Relaxed structures: P63/mmc Hf2S(0001) on Pnnm OsP2(010)

3 cells of Hf2S(0001) on 2 of OsP2(010), with [01-10] along [001]; the film is strained by +0.8% and +0.6% in the plane and −0.5% along its normal. The learned potential PET-MAD placed the film on the substrate, for up to three pairs of terminations. DFT then relaxed up to 6 Å on each side of the interface, with the rest of the substrate held and the rest of the film rigid, and the same atoms of each slab alone.

The interface (12 Hf, 16 Os, 32 P and 6 S atoms), relaxed in r2SCAN+rVV10:
66
Lattice="-5.8624 0 0 -2.9312 -5.088 0 0 0 48" pbc="T T F"
P -5.863 -0.816 7.108
P -2.932 -0.816 7.108
Os -4.4 -2.476 7.969
Os -1.469 -2.476 7.969
P -5.862 -4.213 8.596
P -2.931 -4.213 8.596
P -4.395 -1.718 10.058
P -1.464 -1.718 10.058
Os -5.862 -5.084 10.815
Os -2.931 -5.084 10.815
P -7.326 -3.394 11.55
P -4.394 -3.394 11.55
P -5.862 -0.828 13.001
P -2.931 -0.828 13.001
Os -4.397 -2.544 13.749
Os -1.466 -2.544 13.749
P -5.862 -4.26 14.498
P -2.931 -4.26 14.498
P -4.397 -1.716 15.948
P -1.466 -1.716 15.948
Os -2.931 0 16.697
Os 0 0 16.697
P -7.328 -3.372 17.445
P -4.397 -3.372 17.445
P -5.862 -0.828 18.896
P -2.931 -0.828 18.896
Os -4.397 -2.544 19.644
Os -1.466 -2.544 19.644
P -5.862 -4.26 20.392
P -2.931 -4.26 20.392
P -4.397 -1.716 21.843
P -1.466 -1.716 21.843
Os -2.931 0 22.591
Os 0 0 22.591
P -7.328 -3.372 23.34
P -4.397 -3.372 23.34
P -2.928 -0.852 24.779
P -5.858 -0.819 24.797
Os -4.415 -2.554 25.539
Os -7.313 -2.534 25.532
P -5.86 -4.294 26.282
P -2.917 -4.239 26.314
P -4.492 -1.659 27.694
P -1.38 -1.635 27.715
Os -3.001 -0.128 28.46
Os -2.91 -4.943 28.564
P -7.06 -3.311 29.133
P -4.396 -3.264 29.172
Hf -5.341 -1.396 30.96
Hf -5.364 -4.764 31.135
Hf -2.587 -3.032 31.189
Hf -7.396 -4.785 33.457
Hf -4.475 -3.052 33.511
Hf -1.478 -1.38 33.469
S -3.47 -4.768 35.22
S -6.416 -3.077 35.23
S -3.465 -1.366 35.218
Hf -7.379 -4.768 36.966
Hf -4.447 -3.071 36.966
Hf -1.516 -1.375 36.966
Hf -5.426 -4.77 39.371
Hf -2.495 -3.074 39.371
Hf -5.426 -1.378 39.371
S -3.474 -4.774 40.894
S -6.405 -3.078 40.894
S -3.474 -1.382 40.894

The strained slab of P63/mmc Hf2S(0001) alone (12 Hf and 6 S atoms), relaxed in r2SCAN+rVV10:
18
Lattice="-5.8624 0 0 -2.9312 -5.088 0 0 0 23.04" pbc="T T F"
Hf -5.635 -4.703 6.638
Hf -2.704 -3.007 6.638
Hf -5.635 -1.311 6.638
Hf -7.591 -4.705 8.954
Hf -4.659 -3.009 8.954
Hf -1.728 -1.313 8.954
S -3.683 -4.705 10.717
S -6.615 -3.009 10.717
S -3.683 -1.313 10.717
Hf -7.59 -4.705 12.465
Hf -4.658 -3.009 12.465
Hf -1.727 -1.313 12.465
Hf -5.637 -4.708 14.871
Hf -2.705 -3.012 14.871
Hf -5.637 -1.316 14.871
S -3.685 -4.711 16.393
S -6.616 -3.015 16.393
S -3.685 -1.319 16.393
